Relaxed structures from a DFT study of interstitial H in amorphous In-Zn oxide (In:Zn = 5:1)

They can include metastable forms and reference structures, such as a clean host or a free molecule. Learned potentials proposed many of the starting structures, and made any amorphous part.

A periodic cell (HIn60O102Zn12, charge +1), relaxed in HSE06:
175
Lattice="13.2524 0 0 0 13.2524 0 0 0 13.2524" pbc="T T T"
O 4.234 2.285 0.046
O 12.232 5.48 0.037
O 2.017 6.805 0.029
In 10.814 6.994 0.053
In 3.22 8.511 0.123
In 6.822 9.661 0.054
In 7.53 6.46 0.294
O 4.746 9.903 0.305
O 6.514 4.644 0.417
Zn 4.291 11.732 0.403
In 10.09 11.513 0.6
O 8.867 0.035 0.713
O 11.367 2.857 0.701
O 6.052 12.755 0.76
O 1.713 4.134 0.912
Zn 9.807 4.333 1.066
O 3.092 12.968 1.341
O 6.903 8.091 1.379
O 1.498 9.34 1.354
O 8.383 10.557 1.401
O 11.691 10.233 1.491
In 4.803 1.055 1.707
In 10.147 1.386 1.7
In 1.619 2.227 1.763
In 12.967 11.985 1.757
In 12.685 4.6 1.862
In 2.332 5.916 1.868
In 12.975 8.299 1.926
O 10.977 7.65 2.024
O 8.445 5.731 2.073
O 11.057 12.773 2.082
O 8.87 2.984 2.219
O 3.497 7.656 2.349
In 7.058 4.117 2.374
O 0.583 0.573 2.533
In 7.257 12.025 2.451
O 0.407 6.349 2.632
Zn 10.251 9.524 2.672
O 6.015 2.381 2.849
O 10.883 4.772 2.891
O 3.246 1.871 3.014
Zn 7.334 8.638 3.082
O 0.391 3.298 3.168
O 0.878 11.322 3.333
In 2.429 12.854 3.34
In 2.268 9.441 3.357
In 9.887 6.565 3.475
O 5.608 13.007 3.46
O 8.423 13.251 3.618
O 3.071 5.045 3.666
O 3.5 11.065 3.705
O 10.954 1.656 3.756
O 5.833 4.875 3.919
O 6.79 10.429 3.947
O 9.13 8.49 3.956
O 0.148 8.873 4.001
In 4.364 3.315 4.096
In 4.371 6.946 4.148
In 9.856 3.412 4.193
O 10.784 10.665 4.244
In 13.018 1.459 4.277
In 10.319 12.816 4.302
Zn 1.254 4.477 4.464
O 6.383 7.575 4.469
In 6.879 1.137 4.565
In 12.826 10.837 4.892
In 5.167 11.418 4.855
O 8.884 5.416 4.978
O 2.875 8.298 5.048
O 1.788 0.617 5.142
O 11.245 7.17 5.235
O 8.368 2.437 5.34
O 12.277 12.944 5.269
In 6.882 5.729 5.539
In 0.112 7.441 5.466
Zn 6.975 9.125 5.537
O 5.195 1.896 5.567
O 0.332 2.91 5.724
In 10.363 9.135 5.744
O 1.159 5.755 5.897
O 10.756 3.918 6.103
O 3.402 3.74 6.153
O 4.821 6.277 6.183
O 1.236 10.536 6.218
O 6.406 12.661 6.221
O 9.676 12.809 6.324
O 5.305 9.508 6.542
O 3.771 11.718 6.503
In 2.067 2.251 6.635
In 10.089 5.848 6.678
O 8.524 9.709 6.651
In 1.804 12.475 6.67
In 3.126 9.559 6.776
O 11.723 10.49 6.786
In 2.939 5.893 6.925
In 8.101 11.774 6.978
In 9.144 2.788 7.222
In 5.157 3.135 7.205
O 6.832 4.242 7.163
O 7.551 6.942 7.22
In 12.319 3.307 7.342
In 11.488 12.841 7.351
O 0.168 8.152 7.459
In 4.837 13.188 7.585
O 10.498 7.608 7.736
In 5.512 7.756 7.696
O 2.761 0.72 7.858
O 11.093 1.72 7.86
O 3.329 7.744 7.987
In 0.108 10.203 8.126
O 0.223 12.619 8.059
O 0.829 2.706 8.413
O 9.395 4.657 8.374
O 12.571 5.066 8.435
In 8.67 8.373 8.414
O 5.321 1.683 8.668
O 3.008 4.759 8.666
In 12.37 7.092 8.84
O 2.157 10.079 8.765
O 8.559 1.797 8.869
In 7.382 5.348 8.897
O 7.681 11.746 8.947
O 6.772 8.853 9.156
O 5.565 6.384 9.29
In 1.122 4.584 9.442
O 10.899 12.515 9.365
In 1.152 0.96 9.512
O 4.689 12.302 9.5
Zn 6.975 2.119 9.758
In 10.357 1.392 9.933
Zn 4.493 4.907 9.895
In 2.604 8.242 9.943
In 6.136 10.738 9.88
O 8.652 6.614 10.011
O 9.529 9.504 9.997
O 1.038 6.78 10.071
O 12.675 10.112 10.117
O 6.391 3.956 10.269
O 4.463 9.576 10.258
In 9.249 11.597 10.346
In 2.957 11.125 10.484
O 2.706 1.938 10.62
In 10.114 5.199 10.551
Zn 5.584 7.855 10.648
O 1.315 12.49 10.633
In 4.375 0.778 10.747
O 11.497 6.863 10.727
O 12.452 1.081 10.773
O 10.806 3.302 10.872
In 12.485 12.153 10.911
O 9.021 0.254 11.161
Zn 8.548 8.165 11.166
In 11.262 9.172 11.289
O 0.67 4.184 11.412
O 6.232 1.432 11.485
O 3.875 7.312 11.518
O 3.929 4.597 11.682
O 2.15 9.505 11.701
O 7.244 11.113 11.731
H 3.751 6.366 11.754
O 10.792 11.249 11.924
O 3.597 12.501 11.981
In 12.448 2.734 12.136
In 0.404 6.406 12.066
O 6.887 7.892 12.057
In 2.471 3.251 12.314
In 5.628 3.48 12.263
In 7.436 13.218 12.458
O 9.739 8.574 12.623
O 9.379 5.522 12.722
Zn 1.807 13.153 12.674
O 12.683 8.293 12.797
Zn 0.64 9.932 12.82
O 1.056 1.726 13.022
O 0.27 11.854 13.011

A periodic cell (HIn60O102Zn12, charge +1), relaxed in r2SCAN:
175
Lattice="13.2524 0 0 0 13.2524 0 0 0 13.2524" pbc="T T T"
In 10.796 6.954 0.024
O 4.313 2.289 0.111
In 6.86 9.664 0.051
In 7.477 6.436 0.294
In 3.186 8.671 0.319
O 4.78 9.959 0.327
Zn 4.31 11.788 0.387
O 6.396 4.67 0.494
In 10.113 11.511 0.609
O 11.374 2.868 0.71
O 6.068 12.737 0.795
O 8.844 13.25 0.767
O 1.754 4.139 0.865
Zn 9.76 4.332 1.084
O 6.851 8.087 1.375
O 1.452 9.382 1.38
O 3.09 12.973 1.35
O 11.7 10.221 1.518
O 8.45 10.504 1.466
In 10.146 1.387 1.693
In 4.823 1.058 1.757
In 1.651 2.221 1.753
In 12.659 4.58 1.833
In 2.354 5.919 1.812
In 12.998 11.981 1.755
In 12.885 8.345 1.924
O 10.886 7.661 1.999
O 8.398 5.726 2.091
O 11.078 12.774 2.086
O 8.828 2.97 2.197
In 7.01 4.11 2.415
O 3.457 7.706 2.368
O 0.599 0.564 2.527
O 0.401 6.387 2.466
In 7.261 12.014 2.477
Zn 10.127 9.537 2.644
O 10.859 4.77 2.872
O 5.993 2.374 3
O 3.236 1.86 3.067
O 0.399 3.301 3.135
Zn 7.294 8.612 3.077
In 2.198 9.415 3.437
O 0.882 11.313 3.361
In 2.459 12.833 3.363
In 9.849 6.56 3.475
O 5.56 12.991 3.502
O 8.391 0.013 3.65
O 3.031 5.074 3.649
O 10.934 1.661 3.75
O 3.494 11 3.735
O 5.761 4.896 3.947
O 6.803 10.405 3.934
O 9.073 8.476 3.992
O 0.094 8.861 4.013
In 4.369 6.903 4.146
In 4.326 3.305 4.164
In 9.809 3.407 4.186
O 10.737 10.654 4.229
In 13.006 1.451 4.253
In 10.297 12.815 4.293
Zn 1.236 4.46 4.452
O 6.371 7.551 4.474
In 6.822 1.099 4.673
In 12.787 10.841 4.89
In 5.175 11.353 4.889
O 8.853 5.377 4.964
O 1.768 0.604 5.146
O 2.807 8.195 5.109
O 11.208 7.14 5.226
O 8.306 2.45 5.344
O 12.263 12.941 5.262
In 0.061 7.447 5.507
Zn 7.024 9.089 5.527
In 6.864 5.685 5.574
O 0.309 2.92 5.686
In 10.336 9.119 5.743
O 5.11 1.804 5.816
O 1.062 5.719 5.887
O 3.339 3.778 6.093
O 10.721 3.898 6.088
O 4.809 6.249 6.213
O 1.227 10.517 6.204
O 6.437 12.646 6.211
O 9.669 12.861 6.324
O 5.305 9.499 6.474
O 3.785 11.734 6.519
In 2.041 2.247 6.609
In 10.044 5.833 6.695
O 8.512 9.715 6.672
In 1.819 12.461 6.685
In 3.135 9.577 6.769
O 11.696 10.492 6.788
In 2.859 5.995 6.86
In 8.127 11.786 7.009
In 9.132 2.735 7.222
O 6.786 4.21 7.211
O 7.59 6.928 7.193
In 12.3 3.323 7.315
In 11.483 12.846 7.348
In 5.001 3.263 7.356
In 4.854 0.088 7.501
O 0.184 8.141 7.502
O 10.501 7.625 7.723
In 5.529 7.741 7.675
O 2.756 0.747 7.867
O 11.12 1.707 7.864
O 3.337 7.778 7.986
In 0.083 10.211 8.127
O 0.221 12.595 8.065
O 0.805 2.706 8.39
O 9.395 4.608 8.384
O 12.518 5.078 8.423
In 8.658 8.357 8.43
O 2.966 4.782 8.573
O 8.574 1.594 8.792
O 5.325 1.784 8.794
O 2.151 10.129 8.76
In 12.307 7.1 8.879
In 7.384 5.28 8.963
O 7.695 11.777 8.978
O 6.737 8.866 9.126
O 5.614 6.348 9.273
In 1.079 4.582 9.408
O 4.687 12.329 9.416
O 10.919 12.475 9.372
In 1.115 0.941 9.498
Zn 7.107 2.106 9.8
In 10.381 1.373 9.934
In 2.473 8.309 9.888
In 6.123 10.772 9.852
Zn 4.159 5.349 9.986
O 8.66 6.652 9.982
O 9.508 9.496 10.014
O 0.956 6.791 10.06
O 12.709 10.047 10.146
O 4.474 9.6 10.313
In 9.252 11.592 10.377
In 2.995 11.154 10.49
O 2.638 1.864 10.631
O 7.067 3.911 10.556
In 10.022 5.143 10.584
Zn 5.527 7.89 10.628
O 1.316 12.458 10.636
In 4.395 0.823 10.656
O 12.469 1.066 10.775
O 11.427 6.857 10.781
O 10.836 3.283 10.865
In 12.491 12.126 10.924
O 3.728 7.03 11.031
O 9.082 0.256 11.224
Zn 8.508 8.151 11.182
In 11.237 9.13 11.289
O 0.733 4.199 11.411
O 6.258 1.38 11.471
O 4.077 4.284 11.491
O 7.273 11.108 11.739
O 2.186 9.498 11.75
H 3.282 6.739 11.875
O 10.807 11.21 11.936
O 6.817 7.876 12.042
O 3.634 12.546 11.968
In 12.48 2.749 12.136
In 0.449 6.393 12.087
In 5.788 3.428 12.228
In 2.543 3.194 12.304
In 7.442 13.21 12.475
O 9.692 8.562 12.646
Zn 1.819 13.166 12.623
O 9.336 5.486 12.736
O 12.711 8.266 12.82
Zn 0.614 9.932 12.781
O 1.058 1.716 13.024
O 0.277 11.849 12.998
O 2.279 6.8 13.126
O 12.237 5.442 13.234

A periodic cell (HIn60O102Zn12, charge +1), relaxed in HSE06:
175
Lattice="13.2524 0 0 0 13.2524 0 0 0 13.2524" pbc="T T T"
In 10.813 6.974 0.017
In 6.857 9.659 0.047
O 4.339 2.248 0.055
In 7.488 6.436 0.299
In 3.179 8.671 0.339
O 4.781 9.941 0.351
Zn 4.328 11.782 0.402
O 6.439 4.653 0.464
In 10.119 11.541 0.604
O 8.907 0.051 0.707
O 11.388 2.88 0.704
O 6.096 12.739 0.798
O 1.828 4.135 0.865
Zn 9.761 4.345 1.091
O 6.922 8.102 1.367
O 1.454 9.373 1.407
O 3.121 12.973 1.376
O 11.697 10.234 1.514
O 8.449 10.552 1.45
In 4.823 1.064 1.735
In 10.172 1.407 1.691
In 1.641 2.245 1.762
In 12.646 4.61 1.845
In 2.373 5.913 1.815
In 12.988 11.991 1.765
In 12.892 8.344 1.945
O 10.907 7.652 1.998
O 8.399 5.721 2.092
O 11.084 12.79 2.085
O 8.853 2.977 2.215
In 7.021 4.104 2.395
O 0.422 6.387 2.445
O 3.47 7.684 2.358
O 0.603 0.582 2.536
In 7.248 11.997 2.493
Zn 10.137 9.548 2.633
O 6.013 2.366 2.929
O 10.86 4.787 2.888
O 3.245 1.889 3.041
O 0.392 3.328 3.127
Zn 7.277 8.616 3.093
In 2.192 9.455 3.449
O 0.863 11.33 3.366
In 2.444 12.859 3.357
In 9.841 6.573 3.473
O 5.586 12.992 3.497
O 8.402 13.242 3.64
O 3.058 5.075 3.659
O 10.948 1.67 3.751
O 3.472 11.047 3.759
O 5.802 4.864 3.947
O 9.08 8.488 3.968
O 0.104 8.859 4.032
O 6.767 10.408 3.951
In 4.35 3.307 4.147
In 9.824 3.415 4.191
In 4.343 6.934 4.162
O 10.748 10.665 4.226
In 13.012 1.461 4.26
In 10.305 12.821 4.294
Zn 1.249 4.485 4.442
O 6.347 7.556 4.47
In 6.851 1.117 4.617
In 12.786 10.845 4.901
In 5.16 11.393 4.887
O 8.855 5.4 4.972
O 1.776 0.613 5.15
O 2.855 8.274 5.078
O 11.193 7.176 5.236
O 8.347 2.432 5.343
O 12.261 12.951 5.262
In 0.029 7.465 5.542
In 6.856 5.707 5.562
Zn 6.978 9.093 5.552
O 5.159 1.86 5.667
O 0.33 2.924 5.689
In 10.315 9.144 5.724
O 1.102 5.775 5.853
O 10.733 3.913 6.088
O 3.375 3.752 6.154
O 4.788 6.262 6.198
O 1.226 10.522 6.22
O 6.408 12.657 6.237
O 9.677 12.803 6.32
O 5.299 9.494 6.533
O 3.777 11.718 6.536
In 2.046 2.252 6.633
In 10.035 5.835 6.692
O 8.506 9.717 6.667
In 1.812 12.464 6.67
In 3.135 9.57 6.783
O 11.706 10.474 6.774
In 2.871 5.949 6.887
In 8.105 11.786 7.003
In 9.146 2.756 7.219
O 6.798 4.232 7.194
O 7.549 6.95 7.185
In 5.1 3.168 7.272
In 12.307 3.315 7.305
In 11.483 12.852 7.344
O 0.146 8.141 7.527
In 4.842 13.247 7.578
O 10.474 7.596 7.738
In 5.509 7.726 7.695
O 2.759 0.731 7.852
O 11.126 1.711 7.852
O 3.317 7.769 7.981
O 0.221 12.598 8.047
In 0.079 10.209 8.13
O 0.797 2.69 8.402
O 9.38 4.616 8.368
O 12.514 5.076 8.402
In 8.642 8.351 8.423
O 2.867 4.834 8.622
O 5.339 1.727 8.74
O 8.594 1.618 8.778
O 2.136 10.104 8.782
In 12.28 7.088 8.888
In 7.369 5.268 8.963
O 7.679 11.738 8.966
O 6.736 8.84 9.153
O 5.598 6.325 9.271
In 1.02 4.579 9.436
O 10.919 12.486 9.362
In 1.123 0.924 9.495
O 4.685 12.303 9.479
Zn 7.104 2.066 9.789
In 10.379 1.376 9.927
In 2.455 8.287 9.886
In 6.128 10.738 9.88
Zn 4.129 5.337 9.982
O 8.638 6.625 9.983
O 9.497 9.496 10.002
O 0.915 6.805 10.096
O 12.676 10.068 10.136
O 4.469 9.59 10.322
In 9.255 11.589 10.345
O 7.042 3.88 10.526
In 2.977 11.122 10.515
O 2.645 1.814 10.649
In 10.012 5.147 10.592
Zn 5.518 7.865 10.641
O 1.298 12.444 10.629
In 4.395 0.788 10.722
O 12.46 1.064 10.783
O 11.39 6.862 10.768
O 10.83 3.289 10.861
In 12.477 12.129 10.919
O 3.71 7.024 11.028
O 9.05 0.243 11.168
Zn 8.504 8.136 11.172
In 11.222 9.143 11.279
O 0.724 4.182 11.429
O 6.263 1.35 11.461
O 4.077 4.258 11.483
O 7.259 11.098 11.748
O 2.18 9.482 11.765
H 3.272 6.747 11.875
O 10.796 11.224 11.93
O 3.602 12.509 11.989
In 12.475 2.744 12.132
In 0.465 6.41 12.117
O 6.817 7.865 12.053
In 5.793 3.425 12.206
In 2.552 3.178 12.301
In 7.462 13.199 12.474
O 9.702 8.557 12.625
Zn 1.798 13.169 12.618
O 9.352 5.508 12.746
O 12.705 8.272 12.818
Zn 0.61 9.933 12.798
O 1.063 1.727 13.039
O 0.272 11.852 13.016
O 2.289 6.806 13.134
O 12.253 5.468 13.249

A periodic cell (HIn60O102Zn12, charge +1), relaxed in r2SCAN:
175
Lattice="13.2524 0 0 0 13.2524 0 0 0 13.2524" pbc="T T T"
In 6.689 9.748 0.004
O 4.289 2.279 0.09
O 12.227 5.446 0.074
In 10.816 6.988 0.092
In 7.515 6.423 0.246
O 1.709 6.878 0.211
O 4.648 9.889 0.296
Zn 4.191 11.731 0.394
O 6.418 4.688 0.493
In 9.985 11.382 0.638
O 11.337 2.814 0.702
O 5.98 12.697 0.747
O 1.787 4.045 0.828
O 8.752 13.172 0.783
Zn 9.819 4.304 1.036
O 3.022 13.015 1.3
O 1.623 9.297 1.389
O 11.656 10.274 1.361
O 8.169 10.454 1.363
O 6.596 8.048 1.484
In 4.821 1.058 1.72
In 10.062 1.345 1.71
In 1.678 2.142 1.712
H 5.647 7.804 1.659
In 12.911 12.006 1.729
In 12.691 4.473 1.838
In 2.571 5.712 1.751
In 0.083 7.893 1.802
O 8.452 5.824 2.043
O 3.979 7.272 1.985
O 11.259 7.545 2.065
O 10.98 12.743 2.108
O 8.827 3.006 2.179
In 7.041 4.157 2.416
In 7.252 12.079 2.423
O 0.54 0.557 2.506
Zn 10.661 9.391 2.722
O 0.623 6.065 2.757
O 5.999 2.405 2.949
O 10.885 4.733 2.873
O 3.254 1.823 3.067
O 0.462 3.229 3.125
Zn 7.476 8.777 3.058
O 0.848 11.345 3.325
In 2.42 12.904 3.337
In 2.171 9.598 3.417
In 9.941 6.546 3.463
O 5.601 13.045 3.46
O 8.42 0.058 3.604
O 10.927 1.668 3.741
O 3.135 4.995 3.678
O 3.523 11.136 3.653
O 9.251 8.511 3.811
O 0.144 8.812 3.938
O 5.839 4.897 3.977
O 6.838 10.47 3.975
In 4.469 6.886 4.064
In 4.368 3.282 4.185
In 9.824 3.41 4.194
In 12.999 1.478 4.257
Zn 1.226 4.615 4.314
O 10.825 10.64 4.255
In 10.316 12.81 4.28
O 6.481 7.591 4.418
In 6.852 1.139 4.637
In 5.182 11.437 4.844
O 3.021 8.331 4.873
In 12.826 10.849 4.909
O 8.885 5.429 4.963
O 1.741 0.635 5.137
O 11.222 7.146 5.247
O 8.302 2.491 5.336
O 12.272 12.951 5.261
In 0.076 7.439 5.473
Zn 6.946 9.103 5.539
In 6.902 5.731 5.596
O 0.275 2.964 5.684
O 5.148 1.851 5.782
In 10.363 9.123 5.769
O 1.157 5.765 5.868
O 10.689 3.906 6.111
O 1.283 10.512 6.15
O 3.386 3.793 6.187
O 4.848 6.312 6.187
O 6.44 12.692 6.181
O 9.672 12.817 6.291
O 3.802 11.756 6.473
In 2.013 2.289 6.581
O 5.341 9.534 6.586
O 8.509 9.679 6.635
In 10.063 5.846 6.719
In 3.175 9.574 6.727
In 1.834 12.477 6.665
O 11.723 10.504 6.8
In 2.933 5.926 6.897
In 8.109 11.76 6.944
In 9.073 2.803 7.238
O 6.827 4.229 7.247
In 12.277 3.313 7.318
O 7.565 6.931 7.259
In 11.476 12.847 7.341
In 5.05 3.262 7.384
In 4.854 0.109 7.483
O 0.169 8.165 7.458
In 5.521 7.746 7.745
O 10.496 7.65 7.733
O 2.759 0.777 7.822
O 11.096 1.702 7.857
O 3.322 7.788 7.948
O 0.232 12.595 8.033
In 0.107 10.217 8.132
O 0.797 2.714 8.382
O 9.383 4.653 8.417
O 12.508 5.1 8.384
In 8.655 8.369 8.453
O 2.997 4.875 8.706
O 2.161 10.126 8.725
O 8.551 1.62 8.783
O 5.345 1.777 8.794
In 12.327 7.127 8.86
O 7.71 11.756 8.917
In 7.343 5.319 9.024
O 6.753 8.857 9.207
In 1.071 4.59 9.378
O 5.552 6.375 9.363
O 4.668 12.355 9.378
O 10.898 12.481 9.361
In 1.096 0.935 9.47
Zn 7.111 2.12 9.834
In 6.105 10.803 9.78
In 10.357 1.372 9.917
In 2.524 8.302 9.91
O 8.647 6.676 10.037
O 0.975 6.796 10.017
O 9.512 9.495 10.045
O 12.656 10.062 10.119
Zn 4.017 5.592 10.236
O 4.464 9.661 10.282
In 9.232 11.605 10.361
In 2.953 11.164 10.465
In 4.386 0.814 10.649
O 2.635 1.864 10.582
O 7.054 3.925 10.592
In 10.031 5.157 10.58
O 1.281 12.465 10.617
O 12.441 1.052 10.748
Zn 5.492 7.942 10.705
O 11.479 6.822 10.782
O 10.81 3.278 10.865
In 12.461 12.116 10.937
O 9.032 0.275 11.208
Zn 8.501 8.203 11.208
O 3.727 7.266 11.348
In 11.236 9.16 11.338
O 0.67 4.183 11.378
O 6.231 1.397 11.475
O 4.028 4.334 11.579
O 2.095 9.537 11.698
O 7.221 11.132 11.667
O 10.743 11.229 11.941
O 3.615 12.535 11.944
In 0.333 6.349 11.986
In 12.446 2.704 12.12
O 6.834 7.92 12.131
In 2.501 3.159 12.249
In 5.749 3.446 12.238
In 7.387 13.19 12.447
Zn 1.798 13.141 12.611
O 9.377 5.502 12.73
O 9.671 8.561 12.716
O 12.673 8.281 12.796
Zn 0.62 9.921 12.878
O 1.018 1.688 12.984
O 0.27 11.842 12.997
In 3.209 8.381 13.222

A periodic cell (HIn60O102Zn12, charge +1), relaxed in HSE06:
175
Lattice="13.2524 0 0 0 13.2524 0 0 0 13.2524" pbc="T T T"
O 4.327 2.237 0.025
In 6.692 9.743 0.005
O 12.251 5.476 0.106
In 10.839 7.009 0.088
O 1.726 6.883 0.218
In 7.528 6.425 0.254
O 4.653 9.875 0.295
Zn 4.208 11.729 0.393
O 6.47 4.669 0.46
In 9.975 11.44 0.619
O 11.349 2.834 0.7
O 5.995 12.711 0.74
O 1.881 4.033 0.825
O 8.779 13.23 0.754
Zn 9.811 4.327 1.053
O 11.61 10.322 1.342
O 8.16 10.509 1.329
O 3.036 13.014 1.303
O 1.618 9.276 1.422
O 6.606 8.052 1.489
In 4.814 1.066 1.692
In 10.082 1.377 1.711
In 1.657 2.166 1.718
In 2.596 5.709 1.744
H 5.663 7.798 1.658
In 12.889 12.018 1.733
In 0.101 7.873 1.832
In 12.665 4.487 1.859
O 8.45 5.83 2.049
O 4.007 7.239 1.988
O 11.277 7.554 2.068
O 10.98 12.781 2.109
O 8.844 3.019 2.205
In 7.045 4.159 2.398
In 7.243 12.082 2.419
O 0.536 0.572 2.509
O 0.644 6.045 2.732
Zn 10.658 9.404 2.704
O 6.006 2.411 2.888
O 10.879 4.756 2.896
O 3.255 1.84 3.033
O 0.449 3.247 3.123
Zn 7.446 8.765 3.091
O 0.818 11.354 3.321
In 2.398 12.928 3.316
In 2.16 9.63 3.436
O 5.618 13.062 3.44
In 9.935 6.565 3.469
O 8.417 0.029 3.612
O 10.933 1.684 3.749
O 3.155 4.994 3.68
O 3.491 11.184 3.667
O 9.247 8.522 3.788
O 5.868 4.885 3.973
O 0.165 8.799 3.969
O 6.791 10.475 3.981
In 4.382 3.29 4.148
In 4.459 6.901 4.072
In 9.833 3.422 4.208
O 10.836 10.648 4.246
In 13 1.484 4.262
Zn 1.243 4.652 4.297
In 10.32 12.818 4.278
O 6.462 7.599 4.44
In 6.872 1.163 4.59
In 5.162 11.497 4.818
O 3.076 8.394 4.851
In 12.825 10.852 4.918
O 8.886 5.452 4.976
O 1.747 0.632 5.133
O 8.336 2.473 5.344
O 11.203 7.188 5.261
O 12.266 12.957 5.256
In 0.045 7.461 5.528
In 6.893 5.747 5.593
Zn 6.89 9.128 5.567
O 5.181 1.899 5.655
O 0.285 2.944 5.695
In 10.342 9.153 5.747
O 1.184 5.814 5.844
O 10.7 3.923 6.117
O 3.4 3.766 6.237
O 4.828 6.312 6.177
O 1.289 10.507 6.155
O 6.416 12.703 6.195
O 9.685 12.762 6.286
O 3.803 11.736 6.475
In 2.018 2.281 6.596
O 8.505 9.685 6.632
In 1.834 12.468 6.643
In 10.048 5.848 6.725
O 5.335 9.512 6.674
In 3.184 9.56 6.735
O 11.738 10.485 6.785
In 2.938 5.894 6.916
In 8.091 11.769 6.937
In 9.096 2.813 7.24
O 6.831 4.245 7.233
In 5.123 3.186 7.3
In 12.287 3.307 7.313
O 7.537 6.936 7.268
In 11.481 12.852 7.336
In 4.843 0.026 7.542
O 0.133 8.162 7.499
O 2.76 0.751 7.805
O 11.107 1.703 7.849
O 10.475 7.616 7.759
In 5.506 7.72 7.772
O 3.307 7.777 7.948
O 0.235 12.588 8.01
In 0.103 10.215 8.139
O 0.797 2.699 8.394
O 9.373 4.651 8.409
O 12.514 5.092 8.373
In 8.645 8.363 8.447
O 5.353 1.731 8.735
O 2.915 4.929 8.743
O 2.147 10.105 8.741
O 8.574 1.632 8.771
In 12.302 7.107 8.884
O 7.699 11.716 8.904
In 7.336 5.307 9.021
O 6.764 8.83 9.246
O 10.902 12.492 9.348
In 1.028 4.583 9.403
O 5.548 6.356 9.372
O 4.673 12.331 9.425
In 1.11 0.919 9.466
Zn 7.104 2.087 9.804
In 6.11 10.77 9.802
In 10.359 1.37 9.913
In 2.512 8.285 9.908
O 8.634 6.643 10.044
O 9.512 9.492 10.033
O 0.943 6.809 10.051
O 12.629 10.084 10.116
Zn 3.999 5.584 10.239
O 4.458 9.652 10.282
In 9.238 11.6 10.327
In 2.938 11.138 10.478
O 2.647 1.824 10.592
O 7.043 3.894 10.561
In 10.023 5.153 10.594
O 1.269 12.455 10.608
In 4.389 0.783 10.696
Zn 5.49 7.924 10.722
O 12.436 1.049 10.757
O 11.461 6.802 10.791
O 10.806 3.276 10.869
In 12.454 12.12 10.933
O 9.02 0.254 11.171
Zn 8.502 8.188 11.193
O 3.715 7.269 11.347
In 11.227 9.181 11.341
O 6.241 1.367 11.449
O 0.665 4.175 11.398
O 4.04 4.313 11.571
O 2.091 9.527 11.709
O 7.207 11.127 11.672
O 10.732 11.247 11.928
O 3.588 12.506 11.95
In 0.343 6.359 12.01
In 12.448 2.7 12.116
In 2.523 3.141 12.244
In 5.764 3.441 12.21
O 6.846 7.915 12.151
In 7.401 13.182 12.437
Zn 1.786 13.139 12.621
O 9.395 5.523 12.748
O 9.683 8.55 12.693
O 12.666 8.288 12.792
Zn 0.621 9.917 12.901
O 1.022 1.702 12.992
O 0.265 11.842 13.014
In 3.208 8.382 13.214
